Relaxed structures: P6222 TaGe2(0001) on P63/mmc Ho(0001)

4 cells of TaGe2(0001) on 7 of Ho(0001), with [2-1-10] along [5-4-10]; the film is strained by −3.9% and −3.9% in the plane and +2.0% along its normal. The learned potential PET-MAD placed the film on the substrate, for up to three pairs of terminations. DFT then relaxed up to 6 Å on each side of the interface, with the rest of the substrate held and the rest of the film rigid, and the same atoms of each slab alone.

The interface (48 Ge, 35 Ho and 24 Ta atoms), relaxed in r2SCAN+rVV10:
107
Lattice="-1.7974 9.3393 0 -7.1894 -6.2262 0 0 0 40.32" pbc="T T F"
Ho -7.189 -2.088 7.37
Ho -3.594 -2.088 7.37
Ho -5.392 1.025 7.37
Ho -1.797 1.025 7.37
Ho -7.189 4.138 7.37
Ho -3.594 4.138 7.37
Ho -1.797 7.251 7.37
Ho -7.189 -4.154 10.127
Ho -5.391 -1.041 10.127
Ho -1.797 -1.041 10.127
Ho -7.189 2.073 10.127
Ho -3.594 2.073 10.127
Ho -5.391 5.186 10.127
Ho -1.797 5.186 10.127
Ho -7.189 -2.075 13
Ho -3.595 -2.075 13
Ho -5.392 1.038 13
Ho -1.797 1.038 13
Ho -7.189 4.151 13
Ho -3.595 4.151 13
Ho -1.797 7.264 13
Ho -5.437 -1.031 15.727
Ho -1.761 -1.036 15.746
Ho -5.379 5.125 15.712
Ho -7.156 -4.106 15.802
Ho -3.608 2.045 15.78
Ho -7.24 2.066 15.769
Ho -1.817 5.177 15.855
Ho -3.636 -2.155 18.34
Ho -5.266 0.919 18.59
Ho -1.793 1.094 18.64
Ho -3.7 4.112 18.624
Ho -7.142 4.039 18.657
Ho -7.084 -2.104 18.876
Ho -1.931 7.262 18.863
Ge -4.603 -1.036 20.836
Ge -4.351 6.186 20.839
Ge -3.604 1.603 20.973
Ge -5.354 3.576 21.02
Ge -0.796 2.079 21.098
Ge -8.161 3.074 21.098
Ta -5.333 -3.632 21.422
Ta -1.834 -0.546 21.409
Ta -6.337 1.041 21.448
Ge -7.157 -1.511 21.503
Ta -2.613 4.133 21.461
Ge -1.79 6.678 21.493
Ta -3.578 -2.088 23.341
Ta -7.17 -5.199 23.541
Ge -2.745 0.549 23.522
Ta -4.474 2.584 23.498
Ge -6.206 4.616 23.531
Ge -6.291 -2.619 23.616
Ge -5.322 -0.025 23.57
Ge -7.218 2.093 23.599
Ge -1.733 3.069 23.602
Ge -3.627 5.194 23.578
Ge -2.659 7.788 23.611
Ta -8.07 -0.528 23.743
Ge -4.009 -3.379 25.808
Ge -3.14 -0.792 25.803
Ge -4.915 1.277 25.837
Ge -4.032 3.889 25.838
Ge -6.717 -3.9 25.866
Ta -5.836 -1.299 25.895
Ge -0.433 -0.273 25.866
Ge -7.618 0.82 25.905
Ta -2.229 1.778 25.893
Ta -6.718 3.388 25.894
Ge -1.33 4.348 25.905
Ta -3.112 6.468 25.896
Ta -5.373 -3.643 28.165
Ge -7.178 -1.596 28.168
Ge -4.465 -1.02 28.167
Ta -1.778 -0.53 28.165
Ta -6.271 1.027 28.165
Ge -3.583 1.517 28.168
Ge -0.871 2.093 28.167
Ge -8.076 3.073 28.168
Ge -5.364 3.65 28.167
Ta -2.677 4.14 28.165
Ge -4.482 6.186 28.168
Ge -1.769 6.763 28.167
Ta -7.167 -5.2 30.411
Ta -3.572 -2.087 30.411
Ta -8.065 -0.531 30.411
Ta -4.471 2.583 30.411
Ge -6.302 -2.638 30.462
Ge -5.334 0.019 30.454
Ge -2.707 0.475 30.462
Ge -7.201 2.032 30.462
Ge -1.74 3.133 30.454
Ge -6.233 4.689 30.454
Ge -3.606 5.145 30.462
Ge -2.638 7.802 30.454
Ta -5.816 -1.303 32.605
Ta -2.221 1.81 32.605
Ta -6.715 3.367 32.605
Ta -3.12 6.48 32.605
Ge -6.722 -3.934 32.849
Ge -4.018 -3.341 32.847
Ge -3.127 -0.821 32.849
Ge -0.423 -0.228 32.847
Ge -7.621 0.735 32.849
Ge -4.916 1.328 32.847
Ge -4.026 3.848 32.849
Ge -1.322 4.441 32.847

The strained slab of P6222 TaGe2(0001) alone (48 Ge and 24 Ta atoms), relaxed in r2SCAN+rVV10:
72
Lattice="-1.7974 9.3393 0 -7.1894 -6.2262 0 0 0 25.6" pbc="T T F"
Ge -7.308 -1.538 6.831
Ge -4.328 -1.088 6.832
Ge -4.595 6.264 6.836
Ge -1.649 6.675 6.838
Ge -3.617 1.638 6.865
Ge -0.829 1.96 6.868
Ge -8.1 3.218 6.86
Ge -5.333 3.494 6.862
Ta -5.393 -3.608 7.239
Ta -1.737 -0.558 7.239
Ta -6.243 0.98 7.239
Ta -2.71 4.157 7.239
Ge -2.724 0.533 9.321
Ge -7.217 2.088 9.319
Ge -1.723 3.068 9.322
Ge -6.217 4.626 9.319
Ta -7.165 -5.203 9.404
Ge -6.325 -2.577 9.352
Ta -3.571 -2.09 9.38
Ta -8.065 -0.535 9.38
Ge -5.311 -0.048 9.353
Ta -4.471 2.578 9.404
Ge -3.63 5.204 9.35
Ge -2.615 7.736 9.351
Ge -6.722 -3.876 11.635
Ge -4.02 -3.415 11.629
Ge -3.123 -0.766 11.629
Ge -0.421 -0.305 11.635
Ge -7.616 0.79 11.628
Ge -4.914 1.251 11.635
Ge -4.026 3.906 11.634
Ge -1.324 4.367 11.63
Ta -5.818 -1.313 11.681
Ta -2.224 1.801 11.674
Ta -6.717 3.357 11.672
Ta -3.122 6.47 11.68
Ta -5.37 -3.648 13.941
Ge -7.174 -1.601 13.943
Ge -4.462 -1.025 13.942
Ta -1.775 -0.535 13.941
Ta -6.268 1.022 13.941
Ge -3.58 1.512 13.943
Ge -0.868 2.088 13.942
Ge -8.073 3.068 13.943
Ge -5.361 3.645 13.942
Ta -2.674 4.135 13.941
Ge -4.478 6.181 13.943
Ge -1.766 6.758 13.942
Ta -7.163 -5.205 16.187
Ge -6.299 -2.643 16.237
Ta -3.569 -2.092 16.187
Ta -8.062 -0.536 16.187
Ge -5.331 0.014 16.23
Ge -2.704 0.47 16.237
Ge -7.197 2.027 16.237
Ta -4.467 2.578 16.187
Ge -1.736 3.128 16.23
Ge -6.23 4.684 16.23
Ge -3.603 5.14 16.237
Ge -2.635 7.797 16.23
Ta -5.813 -1.308 18.381
Ta -2.218 1.805 18.381
Ta -6.712 3.362 18.381
Ta -3.117 6.475 18.381
Ge -6.719 -3.939 18.625
Ge -4.014 -3.346 18.622
Ge -3.124 -0.826 18.625
Ge -0.42 -0.233 18.622
Ge -7.618 0.73 18.625
Ge -4.913 1.323 18.622
Ge -4.023 3.843 18.625
Ge -1.318 4.437 18.622
